Relaxed surfaces of HoMnO3 (Pnma)

Miller indices refer to the conventional cell with roughly a = 5.9 Å, b = 7.5 Å, c = 5.3 Å. A slab's termination, or an adsorbate's site, needn't be the most stable one. Unless it was free, the lattice is the bulk crystal's, which may come from another functional.

A (100) slab with CO added as an adsorbate (1 C, 8 Ho, 8 Mn and 25 O atoms, net moment 32 μB), relaxed in r2SCAN+U with the first 12 atoms held:
42
Lattice="5.2429 0 0 0 7.3569 0 0 0 26.0655" pbc="T T F"
O 0.89 3.868 6.604
O 0.89 7.17 6.605
Ho 0.088 1.84 7.146
O 3.169 5.519 7.162
Mn 2.536 3.754 7.467
Mn 2.536 7.283 7.467
O 2.153 1.84 7.638
Ho 0.021 5.519 7.821
O 4.15 0.396 8.443
O 4.15 3.285 8.443
O 1.608 4.079 9.352
O 1.608 6.959 9.352
Ho 2.776 1.842 9.852
O 4.64 5.515 10.064
Mn 0.023 3.695 10.322
Mn 0.022 7.341 10.32
O 0.628 1.842 10.512
Ho 2.551 5.516 10.835
O 3.709 0.405 11.344
O 3.709 3.273 11.352
O 1.087 4.085 12.216
O 1.085 6.951 12.209
Ho 5.172 1.836 12.724
O 3.252 5.522 13.048
Mn 2.644 0.017 13.236
Mn 2.644 3.664 13.238
O 2.02 1.837 13.484
Ho 0.155 5.522 13.713
O 4.225 0.406 14.217
O 4.229 3.278 14.215
O 1.536 4.071 15.101
O 1.531 6.972 15.105
Ho 2.662 1.836 15.722
O 4.795 5.511 15.939
Mn 5.171 0.077 16.099
Mn 5.174 3.602 16.091
O 0.58 1.843 16.41
Ho 2.704 5.523 16.4
O 3.526 0.192 16.947
O 3.537 3.467 16.967
C 1.962 4.655 18.775
O 1.854 4.103 19.747

A (100) slab with CO added as an adsorbate (1 C, 8 Ho, 8 Mn and 25 O atoms, net moment 34 μB), relaxed in r2SCAN+U with the first 12 atoms held:
42
Lattice="5.2429 0 0 0 7.3569 0 0 0 26.0655" pbc="T T F"
O 0.89 3.868 6.604
O 0.89 7.17 6.605
Ho 0.088 1.84 7.146
O 3.169 5.519 7.162
Mn 2.536 3.754 7.467
Mn 2.536 7.283 7.467
O 2.153 1.84 7.638
Ho 0.021 5.519 7.821
O 4.15 0.396 8.443
O 4.15 3.285 8.443
O 1.608 4.079 9.352
O 1.608 6.959 9.352
Ho 2.776 1.838 9.851
O 4.641 5.517 10.053
Mn 0.025 3.698 10.325
Mn 0.026 7.335 10.328
O 0.631 1.84 10.518
Ho 2.552 5.513 10.827
O 3.709 0.408 11.347
O 3.713 3.264 11.342
O 1.083 6.919 12.243
O 1.078 4.122 12.253
Ho 5.15 1.842 12.715
O 3.336 5.511 12.982
Mn 2.677 3.699 13.218
Mn 2.667 7.345 13.211
O 2.018 1.857 13.384
Ho 0.158 5.503 13.814
O 4.228 0.404 14.243
O 4.254 3.278 14.254
O 1.67 6.934 15.11
O 1.7 4.131 15.213
Ho 2.497 1.856 15.553
O 4.575 5.51 16.123
Mn 5.099 0.142 16.157
Mn 5.096 3.527 16.205
Ho 2.515 5.603 16.507
O 0.677 1.821 16.582
O 3.289 0.6 17.304
O 3.361 2.859 17.398
C 3.413 1.713 18.121
O 3.54 1.648 19.306

A (100) slab with CO added as an adsorbate (1 C, 8 Ho, 8 Mn and 25 O atoms, net moment 32 μB), relaxed in r2SCAN+U with the first 12 atoms held:
42
Lattice="5.2429 0 0 0 7.3569 0 0 0 26.0655" pbc="T T F"
O 0.89 3.868 6.604
O 0.89 7.17 6.605
Ho 0.088 1.84 7.146
O 3.169 5.519 7.162
Mn 2.536 3.754 7.467
Mn 2.536 7.283 7.467
O 2.153 1.84 7.638
Ho 0.021 5.519 7.821
O 4.15 0.396 8.443
O 4.15 3.285 8.443
O 1.608 4.079 9.352
O 1.608 6.959 9.352
Ho 2.773 1.84 9.852
O 4.644 5.518 10.068
Mn 0.021 3.696 10.321
Mn 0.021 7.342 10.321
O 0.623 1.841 10.51
Ho 2.551 5.519 10.834
O 3.706 0.404 11.345
O 3.706 3.275 11.346
O 1.084 4.085 12.215
O 1.083 6.953 12.214
Ho 5.172 1.84 12.726
O 3.247 5.519 13.05
Mn 2.642 0.017 13.236
Mn 2.642 3.665 13.238
O 2.024 1.841 13.48
Ho 0.151 5.521 13.712
O 4.226 0.403 14.212
O 4.229 3.279 14.213
O 1.535 4.07 15.105
O 1.528 6.973 15.107
Ho 2.653 1.833 15.725
O 4.791 5.517 15.938
Mn 5.163 0.076 16.098
Mn 5.169 3.606 16.092
O 0.564 1.844 16.405
Ho 2.697 5.522 16.407
O 3.517 0.194 16.952
O 3.527 3.473 16.959
C 1.691 4.585 18.686
O 1.471 3.998 19.618

A (100) slab with H2O added as an adsorbate (2 H, 8 Ho, 8 Mn and 25 O atoms, net moment 32 μB), relaxed in r2SCAN+U with the first 12 atoms held:
43
Lattice="5.2429 0 0 0 7.3569 0 0 0 26.0655" pbc="T T F"
O 0.89 3.868 6.604
O 0.89 7.17 6.605
Ho 0.088 1.84 7.146
O 3.169 5.519 7.162
Mn 2.536 3.754 7.467
Mn 2.536 7.283 7.467
O 2.153 1.84 7.638
Ho 0.021 5.519 7.821
O 4.15 0.396 8.443
O 4.15 3.285 8.443
O 1.608 4.079 9.352
O 1.608 6.959 9.352
Ho 2.776 1.84 9.852
O 4.64 5.516 10.063
Mn 0.023 3.695 10.322
Mn 0.023 7.34 10.321
O 0.628 1.842 10.512
Ho 2.552 5.518 10.832
O 3.709 0.404 11.344
O 3.708 3.271 11.348
O 1.084 4.087 12.218
O 1.084 6.947 12.215
Ho 5.17 1.835 12.723
O 3.257 5.52 13.035
Mn 2.644 0.009 13.242
Mn 2.645 3.667 13.229
O 2.021 1.837 13.474
Ho 0.15 5.519 13.723
O 4.227 0.407 14.222
O 4.226 3.277 14.21
O 1.531 4.066 15.112
O 1.547 6.954 15.116
Ho 2.67 1.851 15.696
O 4.767 5.519 15.945
Mn 5.192 0.075 16.105
Mn 5.166 3.6 16.099
O 0.596 1.837 16.41
Ho 2.673 5.472 16.45
O 3.557 0.253 16.99
O 3.533 3.455 16.955
H 2.62 7.169 18.166
O 1.985 6.424 18.472
H 1.241 6.793 18.951

A (100) slab with H2O added as an adsorbate (2 H, 8 Ho, 8 Mn and 25 O atoms, net moment 32 μB), relaxed in r2SCAN+U with the first 12 atoms held:
43
Lattice="5.2429 0 0 0 7.3569 0 0 0 26.0655" pbc="T T F"
O 0.89 3.868 6.604
O 0.89 7.17 6.605
Ho 0.088 1.84 7.146
O 3.169 5.519 7.162
Mn 2.536 3.754 7.467
Mn 2.536 7.283 7.467
O 2.153 1.84 7.638
Ho 0.021 5.519 7.821
O 4.15 0.396 8.443
O 4.15 3.285 8.443
O 1.608 4.079 9.352
O 1.608 6.959 9.352
Ho 2.775 1.841 9.852
O 4.646 5.517 10.065
Mn 0.024 3.696 10.324
Mn 0.026 7.342 10.326
O 0.627 1.843 10.512
Ho 2.553 5.514 10.825
O 3.71 0.41 11.341
O 3.709 3.275 11.35
O 1.092 4.083 12.231
O 1.084 6.942 12.22
Ho 5.175 1.856 12.732
O 3.271 5.524 13.011
Mn 2.654 0.006 13.213
Mn 2.665 3.679 13.244
O 2.034 1.838 13.455
Ho 0.139 5.505 13.733
O 4.228 0.417 14.212
O 4.231 3.276 14.241
O 1.638 4.086 15.133
O 1.562 6.988 15.143
Ho 2.709 1.81 15.632
O 4.735 5.53 15.887
Mn 5.194 0.083 16.117
Mn 0.144 3.695 16.252
O 0.657 1.855 16.426
Ho 2.657 5.62 16.535
O 3.564 0.284 16.985
O 3.638 3.398 17.107
O 1.18 4.784 17.917
H 3.735 2.961 17.958
H 1.305 4.299 18.734

A (100) slab (8 Ho, 8 Mn and 24 O atoms, net moment 32 μB), relaxed in r2SCAN+U with the first 12 atoms held:
40
Lattice="5.2429 0 0 0 7.3569 0 0 0 26.0655" pbc="T T F"
O 0.89 3.868 6.604
O 0.89 7.17 6.605
Ho 0.088 1.84 7.146
O 3.169 5.519 7.162
Mn 2.536 3.754 7.467
Mn 2.536 7.283 7.467
O 2.153 1.84 7.638
Ho 0.021 5.519 7.821
O 4.15 0.396 8.443
O 4.15 3.285 8.443
O 1.608 4.079 9.352
O 1.608 6.959 9.352
Ho 2.773 1.84 9.852
O 4.644 5.519 10.068
Mn 0.021 3.695 10.321
Mn 0.021 7.342 10.321
O 0.623 1.841 10.51
Ho 2.552 5.519 10.835
O 3.706 0.405 11.345
O 3.706 3.275 11.345
O 1.085 4.083 12.215
O 1.085 6.954 12.215
Ho 5.173 1.841 12.727
O 3.246 5.52 13.049
Mn 2.642 0.017 13.24
Mn 2.642 3.664 13.24
O 2.021 1.84 13.492
Ho 0.152 5.519 13.708
O 4.228 0.403 14.209
O 4.227 3.279 14.209
O 1.53 4.076 15.116
O 1.53 6.963 15.116
Ho 2.646 1.841 15.74
O 4.777 5.519 15.923
Mn 5.159 0.076 16.093
Mn 5.159 3.606 16.093
O 0.551 1.841 16.397
Ho 2.712 5.52 16.416
O 3.515 0.19 16.954
O 3.514 3.491 16.954
